Relaxed point defects in HoNdTeSiO4 (Pbcm)

Each is one defect in a periodic cell, named by the atoms that it adds and removes. Nearby atoms may have rearranged, and its site needn't be the most stable one. Unless it was free, the lattice is the bulk crystal's, which may come from another functional.

Nd in place of one Te atom (Ho8Nd9O32Si8Te7, charge +3), loosely relaxed in r2SCAN:
64
Lattice="6.3526 -7.0754 0 -6.3526 -7.0754 0 0 0 -10.8131" pbc="T T T"
Si -0.677 -8.853 -10.797
Si 0.751 -12.352 -10.666
O 1.865 -11.131 -10.549
O -1.718 -3.016 -10.453
O -4.791 -6.636 -10.384
O 1.714 -6.557 -10.399
O -1.747 -10.005 -10.342
O 0.297 -8.762 -9.464
O -0.259 -5.184 -9.549
O 0.287 -1.741 -9.521
O -0.273 -12.192 -9.387
Nd 1.895 -10.75 -8.12
Ho -1.106 -10.215 -8.119
Te 3.603 -8.018 -8.116
Te -2.731 -7.101 -8.116
Ho -5.875 -7.028 -8.115
Ho 0.711 -6.837 -8.117
Te 2.53 -4.201 -8.121
Ho -0.678 -3.395 -8.114
O -0.266 -12.182 -6.852
O 0.298 -8.761 -6.773
O -0.256 -5.184 -6.685
O 0.292 -1.742 -6.711
O -1.747 -10.004 -5.896
O -4.794 -6.633 -5.85
O 1.716 -6.556 -5.833
O -1.71 -3.017 -5.776
O 1.868 -11.127 -5.683
Si 0.753 -12.346 -5.57
Si -0.676 -8.854 -5.439
Nd -3.893 -8.804 -5.366
Nd -2.361 -5.302 -5.358
Si 0.759 -5.315 -5.396
Si -0.692 -1.812 -5.394
Nd 3.925 -5.219 -5.344
Nd 2.539 -8.696 -5.164
O -1.589 -7.604 -4.95
O 4.792 -7.56 -4.971
O 1.717 -4.073 -4.959
O -0.17 -12.306 -4.215
O 0.33 -9.089 -4.152
O -0.232 -5.464 -4.082
O 0.29 -1.964 -4.077
Ho 0.585 -10.841 -2.711
Te -2.517 -10.153 -2.71
Ho 5.771 -7.37 -2.71
Ho -0.683 -7.345 -2.712
Te -3.839 -6.592 -2.713
Te 2.609 -6.601 -2.712
Ho 0.751 -3.828 -2.71
Te -2.642 -3.211 -2.701
O 0.328 -9.087 -1.273
O -0.231 -5.467 -1.339
O 0.285 -1.965 -1.341
O -0.168 -12.311 -1.21
O -1.59 -7.603 -0.471
O 1.715 -4.074 -0.461
O 4.788 -7.559 -0.447
Nd 2.533 -8.696 -0.262
Nd -2.361 -5.304 -0.062
Nd 3.925 -5.22 -0.077
Nd -3.897 -8.809 -0.049
Si 0.757 -5.316 -0.024
Si -0.699 -1.812 -0.025

Nd in place of one Te atom (Ho8Nd9O32Si8Te7, charge +5), loosely relaxed in r2SCAN:
64
Lattice="6.3526 -7.0754 0 -6.3526 -7.0754 0 0 0 -10.8131" pbc="T T T"
Si -0.691 -8.873 -10.773
Si 0.765 -12.339 -10.648
O 1.888 -11.128 -10.495
O -4.849 -6.667 -10.384
O 1.744 -6.57 -10.368
O -1.744 -3.04 -10.369
O -1.777 -10.009 -10.318
O -0.212 -5.179 -9.559
O 0.287 -1.753 -9.506
O -0.251 -12.136 -9.36
O 0.28 -8.822 -9.423
Nd 1.977 -10.607 -8.112
Ho -1.144 -10.347 -8.119
Te 3.602 -7.992 -8.12
Ho -5.887 -7.009 -8.115
Ho 0.719 -6.838 -8.116
Te -2.807 -6.39 -8.113
Te 2.507 -4.077 -8.117
Ho -0.527 -3.425 -8.12
O -0.255 -12.138 -6.869
O 0.283 -8.825 -6.812
O -0.212 -5.178 -6.675
O 0.286 -1.759 -6.73
O -1.777 -10.009 -5.921
O -4.855 -6.673 -5.854
O 1.742 -6.57 -5.864
O -1.748 -3.043 -5.867
O 1.885 -11.134 -5.728
Si 0.761 -12.345 -5.582
Si -0.69 -8.874 -5.464
Si 0.789 -5.338 -5.388
Si -0.716 -1.848 -5.424
Nd -3.918 -8.809 -5.319
Nd 3.931 -5.218 -5.313
Nd -2.335 -5.293 -5.215
Nd 2.529 -8.692 -5.143
O -1.61 -7.612 -5.02
O 4.777 -7.597 -4.984
O 1.745 -4.1 -4.934
O -0.169 -12.294 -4.234
O 0.312 -9.084 -4.166
O -0.198 -5.511 -4.071
O 0.252 -2.031 -4.096
Ho 0.554 -10.859 -2.713
Te -2.506 -10.142 -2.712
Ho -0.654 -7.394 -2.711
Ho 5.75 -7.449 -2.714
Te -3.861 -6.633 -2.708
Te 2.62 -6.62 -2.711
Ho 0.767 -3.866 -2.709
Te -2.647 -3.21 -2.708
O 0.313 -9.082 -1.257
O -0.195 -5.515 -1.349
O 0.254 -2.026 -1.327
O -0.166 -12.281 -1.181
O 1.745 -4.101 -0.486
O -1.613 -7.611 -0.403
O 4.778 -7.591 -0.44
Nd 2.528 -8.691 -0.275
Nd -2.334 -5.294 -0.204
Nd -3.919 -8.81 -0.104
Nd 3.93 -5.219 -0.114
Si 0.79 -5.339 -0.032
Si -0.716 -1.843 0.001

Nd in place of one Te atom (Ho8Nd9O32Si8Te7, charge -1), loosely relaxed in r2SCAN:
64
Lattice="6.3526 -7.0754 0 -6.3526 -7.0754 0 0 0 -10.8131" pbc="T T T"
Nd -3.914 -8.817 -10.781
Si 0.714 -12.354 -10.681
O 1.786 -11.128 -10.7
O -4.803 -6.623 -10.387
O 1.751 -6.529 -10.416
O -1.681 -10.043 -10.334
O -1.777 -2.992 -10.341
O -0.208 -5.186 -9.565
O -0.423 -12.309 -9.494
O 0.238 -8.589 -9.517
O 0.276 -1.703 -9.54
Nd 2.807 -10.76 -8.104
Ho -0.621 -10.33 -8.117
Te 3.702 -7.694 -8.121
Te -2.723 -7.085 -8.117
Ho -5.818 -6.875 -8.118
Ho 0.76 -6.799 -8.12
Te 2.628 -4.062 -8.114
Ho -0.539 -3.41 -8.127
O -0.411 -12.322 -6.729
O 0.241 -8.587 -6.721
O -0.21 -5.182 -6.679
O 0.277 -1.711 -6.701
O -1.674 -10.048 -5.908
O -1.782 -3.001 -5.896
O -4.798 -6.637 -5.831
O 1.742 -6.531 -5.82
Si 0.709 -12.376 -5.531
O 1.764 -11.136 -5.471
Nd -3.914 -8.833 -5.459
Si -0.723 -8.829 -5.424
Nd -2.415 -5.325 -5.387
Si 0.767 -5.316 -5.383
Nd 3.914 -5.282 -5.418
Si -0.747 -1.823 -5.426
Nd 2.455 -8.78 -5.332
O 1.706 -4.062 -4.956
O -1.681 -7.626 -4.912
O 4.744 -7.601 -4.94
O -0.217 -12.387 -4.155
O 0.276 -9.053 -4.128
O -0.228 -5.475 -4.086
O 0.22 -2.029 -4.103
Ho 0.606 -10.861 -2.726
Te -2.55 -10.144 -2.716
Ho 5.703 -7.388 -2.722
Ho -0.764 -7.333 -2.713
Te -3.912 -6.66 -2.693
Te 2.605 -6.61 -2.71
Ho 0.754 -3.833 -2.713
Te -2.669 -3.158 -2.708
O 0.286 -9.066 -1.295
O -0.22 -5.481 -1.346
O 0.223 -2.03 -1.327
O -0.201 -12.341 -1.248
O -1.666 -7.621 -0.519
O 4.753 -7.588 -0.491
O 1.708 -4.056 -0.463
Nd 2.455 -8.778 -0.069
Si -0.72 -8.832 -0.006
Nd -2.406 -5.32 -0.027
Si 0.775 -5.318 -0.046
Nd 3.921 -5.279 -0.034
Si -0.744 -1.814 -0.007

Nd in place of one Te atom (Ho8Nd9O32Si8Te7, charge -3, atomic moments summing to 1.1 μB), loosely relaxed in r2SCAN:
64
Lattice="6.3526 -7.0754 0 -6.3526 -7.0754 0 0 0 -10.8131" pbc="T T T"
Si -0.673 -8.883 -10.797
Nd -3.874 -8.808 -10.793
Si 0.717 -12.371 -10.75
O -1.703 -10.061 -10.413
O -4.73 -6.583 -10.408
O 1.733 -6.534 -10.411
O -1.72 -2.994 -10.355
O -0.413 -12.331 -9.562
O -0.221 -5.181 -9.562
O 0.33 -8.712 -9.511
O 0.299 -1.671 -9.533
Nd 2.695 -10.88 -8.29
Te 3.649 -7.79 -8.165
Te -2.67 -7.135 -8.125
Ho -5.8 -6.832 -8.063
Ho 0.712 -6.823 -8.122
Te 2.627 -4.068 -8.136
Ho -0.535 -3.373 -8.109
Ho -0.502 -10.545 -7.893
O -0.678 -12.577 -6.811
O 0.173 -8.52 -6.721
O -0.221 -5.192 -6.698
O 0.275 -1.65 -6.686
O -1.759 -10.019 -5.877
O -4.802 -6.449 -5.852
O -1.692 -3.035 -5.868
O 1.731 -6.542 -5.806
Si 0.749 -12.016 -5.749
Nd 2.406 -8.939 -5.402
Si -0.765 -8.821 -5.421
Nd -3.945 -8.722 -5.421
Nd -2.503 -5.305 -5.379
Si 0.744 -5.329 -5.387
Nd 3.904 -5.307 -5.373
Si -0.748 -1.793 -5.406
O 1.645 -4.042 -4.959
O -1.724 -7.611 -4.906
O 4.664 -7.639 -4.928
O 1.885 -11.226 -4.662
O -0.305 -12.354 -4.239
O 0.235 -9.004 -4.12
O -0.245 -5.498 -4.082
O 0.262 -1.933 -4.102
Ho 0.668 -10.933 -2.845
Ho 5.718 -7.294 -2.763
Te -2.582 -10.145 -2.712
Ho -0.735 -7.365 -2.694
Te -3.871 -6.704 -2.664
Te 2.599 -6.602 -2.686
Ho 0.726 -3.808 -2.721
Te -2.491 -3.104 -2.653
O -0.199 -12.423 -1.316
O 0.298 -9.059 -1.319
O -0.203 -5.483 -1.346
O 0.293 -1.964 -1.313
O -1.593 -7.62 -0.459
O 4.767 -7.57 -0.472
O 1.69 -4.042 -0.455
Nd 2.483 -8.748 -0.186
Nd -2.4 -5.321 -0.092
O 1.748 -11.11 -0.029
Si 0.772 -5.31 -0.036
Nd 3.925 -5.256 -0.043
Si -0.709 -1.792 -0.013

Nd in place of one Te atom (Ho8Nd9O32Si8Te7, charge +2, atomic moments summing to 0.6 μB), loosely relaxed in r2SCAN:
64
Lattice="6.3526 -7.0754 0 -6.3526 -7.0754 0 0 0 -10.8131" pbc="T T T"
Si -0.676 -8.869 -10.809
Si 0.762 -12.329 -10.662
Nd -2.399 -5.335 -10.72
O 1.842 -11.082 -10.585
O -1.729 -10.044 -10.377
O -4.718 -6.581 -10.367
O 1.691 -6.56 -10.409
O -1.702 -3.004 -10.428
O 0.312 -8.775 -9.488
O -0.263 -5.182 -9.529
O 0.311 -1.692 -9.534
O -0.29 -12.198 -9.408
Nd 1.812 -10.66 -8.117
Ho -1.157 -10.206 -8.118
Te 3.628 -7.939 -8.113
Te -2.606 -7.468 -8.115
Ho -5.748 -6.94 -8.115
Ho 0.708 -6.848 -8.118
Te 2.508 -4.215 -8.121
Ho -0.688 -3.349 -8.114
O -0.286 -12.19 -6.83
O 0.314 -8.776 -6.748
O -0.261 -5.184 -6.707
O 0.315 -1.695 -6.698
O -1.73 -10.042 -5.859
O -4.722 -6.584 -5.869
O 1.691 -6.562 -5.826
O -1.696 -3.005 -5.8
Si 0.762 -12.329 -5.573
O 1.842 -11.082 -5.643
Nd -2.4 -5.33 -5.522
Si -0.674 -8.868 -5.427
Si 0.734 -5.316 -5.399
Nd 3.924 -5.241 -5.364
Si -0.686 -1.8 -5.4
Nd -3.888 -8.81 -5.345
Nd 2.539 -8.7 -5.164
O -1.596 -7.616 -4.955
O 4.791 -7.561 -4.954
O 1.7 -4.078 -4.966
O -0.154 -12.326 -4.209
O 0.324 -9.079 -4.13
O -0.266 -5.461 -4.096
O 0.286 -1.964 -4.074
Ho 0.606 -10.84 -2.713
Te -2.531 -10.167 -2.711
Ho 5.781 -7.363 -2.71
Ho -0.733 -7.317 -2.71
Te -3.832 -6.603 -2.709
Te 2.598 -6.608 -2.711
Ho 0.714 -3.833 -2.712
Te -2.645 -3.2 -2.703
O 0.324 -9.08 -1.292
O -0.265 -5.461 -1.326
O 0.282 -1.965 -1.345
O -0.15 -12.324 -1.215
O -1.598 -7.616 -0.466
O 4.787 -7.559 -0.464
O 1.699 -4.077 -0.457
Nd 2.533 -8.696 -0.256
Nd -3.891 -8.809 -0.065
Nd 3.925 -5.243 -0.068
Si 0.734 -5.315 -0.023
Si -0.69 -1.799 -0.018

Nd in place of one Te atom (Ho8Nd9O32Si8Te7, charge +4, atomic moments summing to 0.6 μB), loosely relaxed in r2SCAN:
64
Lattice="6.3526 -7.0754 0 -6.3526 -7.0754 0 0 0 -10.8131" pbc="T T T"
Si -0.678 -8.863 -10.791
Si 0.754 -12.34 -10.654
O 1.891 -11.14 -10.519
O -4.832 -6.648 -10.377
O 1.717 -6.558 -10.383
O -1.741 -3.025 -10.409
O -1.758 -10.001 -10.327
O -0.251 -5.17 -9.553
O 0.297 -8.788 -9.451
O 0.28 -1.747 -9.511
O -0.26 -12.148 -9.369
Nd 1.948 -10.701 -8.115
Ho -1.116 -10.266 -8.118
Te 3.608 -7.973 -8.121
Ho -5.867 -7.015 -8.115
Te -2.731 -6.921 -8.117
Ho 0.702 -6.836 -8.118
Te 2.537 -4.147 -8.119
Ho -0.606 -3.391 -8.117
O -0.257 -12.144 -6.865
O 0.3 -8.787 -6.784
O -0.249 -5.171 -6.681
O 0.281 -1.75 -6.724
O -1.759 -9.999 -5.912
O -4.838 -6.653 -5.86
O 1.717 -6.559 -5.849
O -1.741 -3.025 -5.824
O 1.891 -11.143 -5.708
Si 0.753 -12.342 -5.579
Si -0.678 -8.863 -5.446
Nd -3.907 -8.805 -5.36
Si 0.768 -5.319 -5.396
Si -0.711 -1.828 -5.408
Nd -2.348 -5.309 -5.29
Nd 3.924 -5.213 -5.335
Nd 2.531 -8.691 -5.143
O -1.587 -7.608 -4.96
O 4.782 -7.575 -4.975
O 1.728 -4.081 -4.952
O -0.175 -12.294 -4.23
O 0.327 -9.097 -4.156
O -0.219 -5.478 -4.078
O 0.268 -1.995 -4.089
Ho 0.573 -10.857 -2.713
Te -2.514 -10.142 -2.711
Ho -0.657 -7.371 -2.711
Ho 5.757 -7.412 -2.712
Te -3.851 -6.619 -2.706
Te 2.614 -6.613 -2.709
Ho 0.758 -3.839 -2.71
Te -2.649 -3.204 -2.711
O 0.329 -9.096 -1.267
O -0.217 -5.48 -1.343
O 0.268 -1.994 -1.332
O -0.17 -12.288 -1.191
O -1.587 -7.609 -0.462
O 1.727 -4.08 -0.469
O 4.781 -7.573 -0.445
Nd 2.53 -8.686 -0.266
Nd -3.908 -8.805 -0.055
Nd -2.348 -5.312 -0.135
Nd 3.923 -5.217 -0.097
Si 0.767 -5.318 -0.024
Si -0.713 -1.827 -0.013

Nd in place of one Te atom (Ho8Nd9O32Si8Te7, charge -2, atomic moments summing to 0.6 μB), loosely relaxed in r2SCAN:
64
Lattice="6.3526 -7.0754 0 -6.3526 -7.0754 0 0 0 -10.8131" pbc="T T T"
Si 0.725 -12.383 -10.751
O 1.778 -11.131 -10.773
Si -0.667 -8.886 -10.799
Nd -3.873 -8.821 -10.781
O -1.685 -10.064 -10.372
O -4.735 -6.604 -10.407
O 1.74 -6.534 -10.406
O -1.723 -2.996 -10.357
O -0.409 -12.342 -9.561
O -0.219 -5.18 -9.56
O 0.333 -8.709 -9.508
O 0.293 -1.681 -9.523
Nd 2.596 -10.856 -8.261
Te 3.629 -7.833 -8.136
Te -2.697 -7.122 -8.131
Ho -5.824 -6.86 -8.069
Ho 0.709 -6.815 -8.122
Te 2.605 -4.058 -8.141
Ho -0.566 -3.384 -8.108
Ho -0.557 -10.513 -7.951
O -0.669 -12.552 -6.804
O 0.18 -8.508 -6.73
O -0.232 -5.178 -6.693
O 0.259 -1.671 -6.689
O -1.701 -10.031 -5.9
O -4.799 -6.497 -5.856
O -1.738 -3.017 -5.854
Si 0.766 -12.075 -5.77
O 1.733 -6.522 -5.811
Si -0.756 -8.799 -5.432
Nd -3.945 -8.74 -5.433
Nd -2.464 -5.317 -5.368
Si 0.743 -5.313 -5.388
Nd 3.911 -5.282 -5.361
Si -0.757 -1.798 -5.402
Nd 2.426 -8.837 -5.334
O 1.647 -4.032 -4.956
O -1.732 -7.617 -4.901
O 4.674 -7.626 -4.921
O 1.888 -11.187 -4.757
O -0.273 -12.311 -4.293
O 0.253 -8.996 -4.139
O -0.244 -5.497 -4.083
O 0.255 -1.944 -4.1
Ho 0.686 -10.929 -2.884
Te -2.569 -10.141 -2.709
Ho -0.721 -7.377 -2.69
Ho 5.72 -7.322 -2.744
Te -3.864 -6.677 -2.668
Te 2.593 -6.623 -2.69
Ho 0.734 -3.811 -2.718
Te -2.512 -3.121 -2.646
O -0.178 -12.409 -1.324
O 0.306 -9.079 -1.315
O -0.212 -5.487 -1.343
O 0.289 -1.967 -1.313
O -1.593 -7.629 -0.465
O 4.769 -7.571 -0.467
O 1.692 -4.048 -0.46
Nd 2.481 -8.757 -0.19
Nd -2.383 -5.326 -0.056
Nd 3.931 -5.25 -0.062
Si 0.773 -5.314 -0.036
Si -0.709 -1.795 -0.008

Nd in place of one Te atom (Ho8Nd9O32Si8Te7, charge -4, atomic moments summing to 0.6 μB), loosely relaxed in r2SCAN:
64
Lattice="6.3526 -7.0754 0 -6.3526 -7.0754 0 0 0 -10.8131" pbc="T T T"
Si 0.711 -12.389 -10.757
Nd -3.893 -8.82 -10.796
O -1.734 -10.064 -10.452
O -4.753 -6.611 -10.423
O 1.74 -6.54 -10.421
O -1.702 -3.008 -10.328
O -0.4 -12.31 -9.559
O -0.217 -5.206 -9.572
O 0.24 -8.638 -9.522
O 0.299 -1.67 -9.531
Nd 2.805 -10.852 -8.242
Te 3.664 -7.743 -8.153
Te -2.684 -7.133 -8.131
Ho -5.788 -6.809 -8.057
Ho 0.727 -6.822 -8.126
Te 2.627 -4.049 -8.14
Ho -0.484 -3.388 -8.113
Ho -0.366 -10.515 -7.886
O -0.649 -12.555 -6.811
O 0.17 -8.489 -6.704
O -0.203 -5.205 -6.694
O 0.277 -1.644 -6.688
O -1.779 -10.003 -5.884
O -4.804 -6.433 -5.852
O -1.708 -3.029 -5.91
O 1.755 -6.543 -5.803
Si 0.763 -11.983 -5.736
Nd 2.386 -8.965 -5.426
Si -0.767 -8.831 -5.414
Nd -3.948 -8.711 -5.43
Nd -2.491 -5.307 -5.379
Si 0.764 -5.334 -5.388
Nd 3.918 -5.291 -5.397
Si -0.759 -1.795 -5.422
O 1.649 -4.035 -4.969
O -1.718 -7.614 -4.893
O 4.661 -7.64 -4.937
O 1.905 -11.24 -4.622
O -0.31 -12.356 -4.216
O 0.231 -9.01 -4.108
O -0.224 -5.502 -4.084
O 0.244 -1.95 -4.113
Ho 0.676 -10.938 -2.822
Ho 5.7 -7.293 -2.772
Te -2.591 -10.138 -2.728
Ho -0.75 -7.365 -2.709
Te -3.894 -6.722 -2.665
Te 2.605 -6.596 -2.693
Ho 0.723 -3.815 -2.727
Te -2.495 -3.081 -2.639
O -0.213 -5.497 -1.352
O -0.221 -12.433 -1.313
O 0.278 -9.061 -1.314
O 0.284 -1.977 -1.309
O -1.64 -7.616 -0.496
O 4.76 -7.579 -0.461
O 1.683 -4.056 -0.465
O 1.753 -11.15 -0.074
Nd 2.454 -8.81 -0.074
Nd -2.407 -5.321 -0.073
Si -0.719 -8.87 -0.005
Si 0.77 -5.328 -0.049
Nd 3.915 -5.279 -0.015
Si -0.713 -1.795 -0.007

Ho in place of one O atom (Ho9Nd8O31Si8Te8, charge +1), loosely relaxed in r2SCAN:
64
Lattice="6.3526 -7.0754 0 -6.3526 -7.0754 0 0 0 -10.8131" pbc="T T T"
Si 0.549 -5.383 -10.705
Si -0.69 -1.881 -10.733
O -1.69 -10.115 -10.394
O 1.684 -6.606 -10.385
O -4.657 -6.506 -10.428
O -1.445 -3.244 -10.198
O -0.308 -12.237 -9.513
O 0.238 -8.681 -9.545
O 0.328 -1.513 -9.478
Ho -1.537 -5.13 -8.757
Ho -0.713 -10.348 -8.14
Te -2.647 -7.687 -8.145
Te 3.919 -7.542 -8.086
Ho 1.006 -6.899 -8.147
Ho -5.59 -6.655 -8.106
Te 2.558 -4.043 -8.121
Te 2.37 -10.835 -8.033
Ho -0.304 -2.94 -7.855
O -0.305 -5.235 -6.791
O -0.293 -12.205 -6.682
O 0.283 -8.642 -6.746
O 0.377 -1.392 -6.541
O -1.674 -10.043 -5.861
O 1.707 -6.536 -5.853
O -4.583 -6.414 -5.885
O -1.506 -2.97 -5.819
Si 0.704 -5.32 -5.454
Si 0.72 -12.347 -5.387
Si -0.705 -8.805 -5.447
Nd 2.472 -8.808 -5.365
Nd 3.898 -5.27 -5.362
Nd -3.841 -8.793 -5.306
Nd -2.466 -5.199 -5.311
Si -0.662 -1.697 -5.274
O -1.674 -7.572 -4.998
O 1.622 -4.044 -5.037
O 1.645 -11.1 -4.885
O 4.666 -7.6 -4.861
O -0.287 -5.473 -4.152
O -0.285 -12.553 -4.097
O 0.282 -8.971 -4.135
O 0.323 -1.896 -3.99
Te -3.889 -6.752 -2.83
Ho 0.618 -10.883 -2.72
Te -2.543 -10.245 -2.732
Ho -0.66 -7.372 -2.745
Te 2.541 -6.671 -2.705
Ho 0.732 -3.896 -2.651
Te -2.539 -3.115 -2.708
Ho 5.614 -7.387 -2.61
O -0.245 -5.55 -1.414
O -0.363 -12.617 -1.295
O 0.273 -8.996 -1.329
O 0.283 -1.987 -1.247
O -1.767 -7.7 -0.562
Nd -2.6 -5.386 -0.557
O 1.575 -11.151 -0.53
O 4.613 -7.801 -0.395
O 1.609 -4.164 -0.438
Si 0.656 -12.398 -0.022
Nd -3.912 -8.914 -0.034
Si -0.754 -8.862 -0.04
Nd 2.406 -8.873 -0.031
Nd 3.792 -5.358 -0.014

Ho in place of one O atom (Ho9Nd8O31Si8Te8, charge +3), loosely relaxed in r2SCAN:
64
Lattice="6.3526 -7.0754 0 -6.3526 -7.0754 0 0 0 -10.8131" pbc="T T T"
Si -0.749 -8.684 -10.671
Si 0.604 -5.299 -10.715
O -1.704 -7.333 -10.649
O -1.704 -9.966 -10.362
O 1.673 -6.552 -10.429
O -4.617 -6.428 -10.403
O -1.62 -2.996 -10.432
O 0.304 -1.53 -9.555
O -0.281 -12.178 -9.511
O 0.316 -8.681 -9.405
Ho -1.591 -6.077 -8.606
Te 2.522 -4.311 -8.174
Te -3.588 -4.165 -8.181
Ho -0.734 -10.392 -8.105
Te 3.952 -7.708 -8.123
Ho 1.259 -7.052 -8.083
Ho -5.643 -6.756 -8.101
Ho -0.496 -3.075 -8.082
Te -3.01 -8.272 -7.91
O -0.344 -5.36 -6.878
O -0.251 -12.218 -6.725
O 0.332 -8.757 -6.714
O 0.323 -1.556 -6.667
O -1.574 -3.044 -5.858
O -1.651 -10.122 -5.802
O 1.686 -6.574 -5.844
O -4.641 -6.501 -5.808
Si 0.688 -5.329 -5.509
Si 0.718 -12.361 -5.4
Si -0.693 -8.868 -5.422
Nd 3.888 -5.268 -5.383
Si -0.688 -1.764 -5.379
Nd 2.485 -8.804 -5.298
Nd -2.505 -5.23 -5.231
Nd -3.913 -8.801 -5.14
O 1.625 -4.068 -5.08
O 1.674 -11.111 -4.968
O -1.633 -7.603 -5
O 4.683 -7.612 -4.96
O -0.3 -5.433 -4.192
O -0.28 -12.514 -4.096
O 0.298 -8.992 -4.095
O 0.277 -1.915 -4.054
Ho -0.594 -7.291 -2.828
Te -2.544 -3.027 -2.777
Ho 0.59 -10.85 -2.708
Ho 5.65 -7.311 -2.706
Te -3.783 -6.698 -2.697
Te 2.53 -6.622 -2.749
Ho 0.706 -3.84 -2.669
Te -2.527 -10.186 -2.648
O -0.295 -5.482 -1.365
O -0.294 -12.526 -1.318
O 0.292 -1.868 -1.34
O 0.144 -8.753 -1.236
O 1.569 -11.024 -0.517
O 4.656 -7.579 -0.483
Nd -2.545 -5.024 -0.512
O 1.596 -4.075 -0.468
Nd 2.434 -8.701 -0.183
Nd -3.929 -8.76 -0.068
Nd 3.842 -5.209 -0.1
Si 0.695 -12.325 -0.013
Si -0.708 -1.722 -0.043

Ho in place of one O atom (Ho9Nd8O31Si8Te8, charge +5), loosely relaxed in r2SCAN:
64
Lattice="6.3526 -7.0754 0 -6.3526 -7.0754 0 0 0 -10.8131" pbc="T T T"
Si -0.64 -8.799 -10.769
Nd 3.961 -5.231 -10.805
Si 0.963 -11.906 -10.287
O -1.613 -10.032 -10.299
O 1.756 -6.491 -10.345
O -1.561 -3.039 -10.301
O 0.433 -1.273 -9.842
O -0.256 -5.225 -9.524
O 0.301 -8.656 -9.435
O -0.293 -12.071 -9.216
Te 3.702 -7.767 -8.187
Te -2.919 -7.415 -8.17
Ho 0.757 -6.86 -8.124
Te -3.533 -4.562 -8.09
Te 2.606 -3.856 -8.141
Ho -0.66 -3.477 -8.109
Ho -0.777 -10.292 -7.984
Ho -5.943 -6.867 -7.919
O 0.244 -1.768 -6.831
O 0.24 -8.676 -6.699
O -0.291 -5.252 -6.743
O -0.383 -12.255 -6.565
O -1.766 -3.13 -5.955
O -1.736 -10.033 -5.859
O 1.726 -6.551 -5.895
O -4.819 -6.651 -5.749
Si -0.779 -1.919 -5.562
Nd -3.948 -8.87 -5.394
Nd 2.379 -8.852 -5.376
Si -0.765 -8.812 -5.387
Si 0.708 -5.363 -5.437
Nd 3.835 -5.263 -5.363
Si 0.624 -12.472 -5.268
O 4.604 -7.73 -5.156
Nd -2.462 -5.316 -5.249
O -1.746 -7.598 -4.966
O 1.657 -4.106 -5.002
O 1.578 -11.21 -4.9
O 0.17 -2.052 -4.224
O 0.256 -8.969 -4.104
O -0.276 -5.507 -4.123
O -0.353 -12.691 -3.942
Ho 5.251 -7.695 -3.066
Ho 0.732 -3.885 -2.775
Ho 0.595 -10.786 -2.699
Te -2.526 -10.212 -2.718
Ho -0.635 -7.357 -2.683
Te -3.67 -6.699 -2.69
Te 2.499 -6.626 -2.739
Te -2.62 -3.21 -2.729
O 0.258 -2.04 -1.452
O 0.321 -8.957 -1.286
O -0.229 -5.466 -1.326
O -0.146 -12.032 -0.932
Ho -5.717 -6.869 -0.91
O 4.823 -7.598 -0.615
O 1.715 -4.088 -0.466
O -1.635 -7.6 -0.421
Nd 2.513 -8.613 -0.185
O 1.906 -10.771 -0.098
Nd -2.346 -5.228 -0.127
Si -0.683 -1.875 -0.094
Nd -3.68 -9.082 -0.019
Si 0.754 -5.319 -0.012

Ho in place of one O atom (Ho9Nd8O31Si8Te8, charge -1, atomic moments summing to 1.7 μB), loosely relaxed in r2SCAN:
64
Lattice="6.3526 -7.0754 0 -6.3526 -7.0754 0 0 0 -10.8131" pbc="T T T"
Nd 2.451 -8.889 -10.761
Si 0.53 -5.359 -10.686
Si -0.701 -1.817 -10.741
O -1.675 -10.124 -10.4
O 1.683 -6.585 -10.377
O -4.682 -6.534 -10.436
O -1.586 -3.077 -10.204
O -0.306 -12.246 -9.517
O 0.251 -8.714 -9.539
O 0.341 -1.51 -9.496
Ho -1.589 -5.152 -8.888
Ho -0.718 -10.354 -8.131
Te -2.675 -7.763 -8.093
Te 3.944 -7.495 -8.056
Ho 0.919 -6.872 -8.143
Ho -5.558 -6.675 -8.106
Te 2.551 -4.058 -8.129
Te 2.356 -10.824 -8.038
Ho -0.367 -2.947 -7.912
O -0.294 -5.224 -6.76
O -0.299 -12.214 -6.675
O 0.275 -8.656 -6.728
O 0.387 -1.429 -6.517
O -4.594 -6.415 -5.892
O -1.662 -10.075 -5.826
O 1.709 -6.543 -5.833
O -1.551 -2.965 -5.821
Si 0.721 -12.341 -5.387
Si -0.704 -8.823 -5.43
Nd 2.48 -8.823 -5.395
Si 0.709 -5.321 -5.445
Nd 3.895 -5.291 -5.374
Nd -2.441 -5.231 -5.438
Nd -3.847 -8.809 -5.32
Si -0.664 -1.72 -5.276
O -1.662 -7.585 -4.981
O 1.645 -4.059 -5.015
O 1.645 -11.099 -4.884
O 4.688 -7.6 -4.86
O -0.282 -12.547 -4.096
O 0.292 -8.977 -4.123
O -0.284 -5.466 -4.143
O 0.304 -1.939 -3.981
Te -3.894 -6.748 -2.836
Ho 0.651 -10.877 -2.704
Te -2.53 -10.236 -2.725
Ho -0.658 -7.361 -2.741
Te 2.559 -6.666 -2.713
Te -2.554 -3.074 -2.709
Ho 5.628 -7.373 -2.625
Ho 0.745 -3.907 -2.643
O -0.186 -5.589 -1.438
O -0.346 -12.587 -1.307
O 0.291 -8.996 -1.323
O 0.27 -1.978 -1.249
O -1.755 -7.716 -0.559
Nd -2.577 -5.414 -0.558
O 1.582 -11.148 -0.511
O 1.621 -4.16 -0.459
O 4.647 -7.701 -0.407
Si 0.665 -12.401 -0.02
Nd -3.909 -8.911 -0.001
Si -0.735 -8.869 -0.034
Nd 3.784 -5.35 -0.014
